Relaxed crystal structures

Ni3GeH (Pm-3m), relaxed in r2SCAN:
{"group": "Pm-3m", "cell": {"a": 3.595}, "sites": [["Ni", "3c", 0, 0.5, 0.5], ["Ge", "1a", 0, 0, 0], ["H", "1b", 0.5, 0.5, 0.5]]}

Ni2VGa (Fm-3m), relaxed in r2SCAN:
{"group": "Fm-3m", "cell": {"a": 5.741}, "sites": [["Ni", "8c", 0.25, 0.25, 0.25], ["V", "4b", 0.5, 0.5, 0.5], ["Ga", "4a", 0, 0, 0]]}

NiPdH (P4/mmm), relaxed in r2SCAN:
{"group": "P4/mmm", "cell": {"a": 2.814, "c": 3.583}, "sites": [["Ni", "1a", 0, 0, 0], ["Pd", "1d", 0.5, 0.5, 0.5], ["H", "1b", 0, 0, 0.5]]}

Ni2H (P4/nmm), relaxed in r2SCAN:
{"group": "P4/nmm", "origin": 2, "cell": {"a": 2.54, "c": 7.153}, "sites": [["Ni", "2c", 0.25, 0.25, 0.1358], ["Ni", "2c", 0.25, 0.25, 0.6132], ["H", "2c", 0.25, 0.25, 0.8747]]}

TlNi2Se2 (I4/mmm), relaxed in r2SCAN:
{"group": "I4/mmm", "cell": {"a": 3.72, "c": 14.607}, "sites": [["Tl", "2a", 0, 0, 0], ["Ni", "4d", 0, 0.5, 0.25], ["Se", "4e", 0, 0, 0.3517]]}

TlNi2Se2 (I4/mmm), no spin, relaxed in r2SCAN:
{"group": "I4/mmm", "cell": {"a": 3.871, "c": 13.414}, "sites": [["Tl", "2a", 0, 0, 0], ["Ni", "4d", 0, 0.5, 0.25], ["Se", "4e", 0, 0, 0.3492]]}

LiNi3C (Pm-3m), relaxed in r2SCAN:
{"group": "Pm-3m", "cell": {"a": 3.722}, "sites": [["Ni", "3c", 0, 0.5, 0.5], ["Li", "1a", 0, 0, 0], ["C", "1b", 0.5, 0.5, 0.5]]}

MgCoNi (Imma), relaxed in r2SCAN:
{"group": "Imma", "cell": {"a": 4.659, "b": 4.955, "c": 6.852}, "sites": [["Mg", "4e", 0, 0.25, 0.6242], ["Ni", "4a", 0, 0, 0], ["Co", "4c", 0.25, 0.25, 0.25]]}

LiYCo2Ni2 (Imm2), relaxed in r2SCAN:
{"group": "Imm2", "cell": {"a": 4.727, "b": 5.036, "c": 7.003}, "sites": [["Y", "2a", 0, 0, 0.625], ["Li", "2b", 0, 0.5, 0.3816], ["Ni", "4d", 0, 0.2469, -0.0033], ["Co", "4c", 0.2511, 0, 0.2478]]}

CaMgCo2Ni2 (Imm2), relaxed in r2SCAN:
{"group": "Imm2", "cell": {"a": 4.77, "b": 5.107, "c": 7.086}, "sites": [["Ca", "2a", 0, 0, 0.625], ["Mg", "2b", 0, 0.5, 0.3816], ["Ni", "4d", 0, 0.2471, -0.002], ["Co", "4c", 0.2492, 0, 0.2495]]}

LiCoNi2N (P4/mmm), relaxed in r2SCAN:
{"group": "P4/mmm", "cell": {"a": 3.723, "c": 3.717}, "sites": [["Li", "1a", 0, 0, 0], ["Co", "1c", 0.5, 0.5, 0], ["Ni", "2e", 0, 0.5, 0.5], ["N", "1d", 0.5, 0.5, 0.5]]}

MgCoNi (Cmcm), relaxed in r2SCAN:
{"group": "Cmcm", "cell": {"a": 4.658, "b": 8.46, "c": 7.985}, "sites": [["Mg", "8f", 0, 0.3333, 0.0629], ["Ni", "4a", 0, 0, 0], ["Ni", "4c", 0, 0.8257, 0.25], ["Co", "8g", 0.2546, 0.079, 0.25]]}

MgCoNi (P3m1), relaxed in r2SCAN:
{"group": "P3m1", "cell": {"a": 4.814, "c": 7.775}, "sites": [["Mg", "1b", "1/3", "2/3", 0.063], ["Mg", "1b", "1/3", "2/3", 0.4448], ["Mg", "1c", "2/3", "1/3", 0.5683], ["Mg", "1c", "2/3", "1/3", 0.9349], ["Co", "1a", 0, 0, 0.0064], ["Ni", "1a", 0, 0, 0.5041], ["Co", "3d", 0.8287, 0.1713, 0.2507], ["Ni", "3d", 0.1696, 0.8304, 0.7561]]}
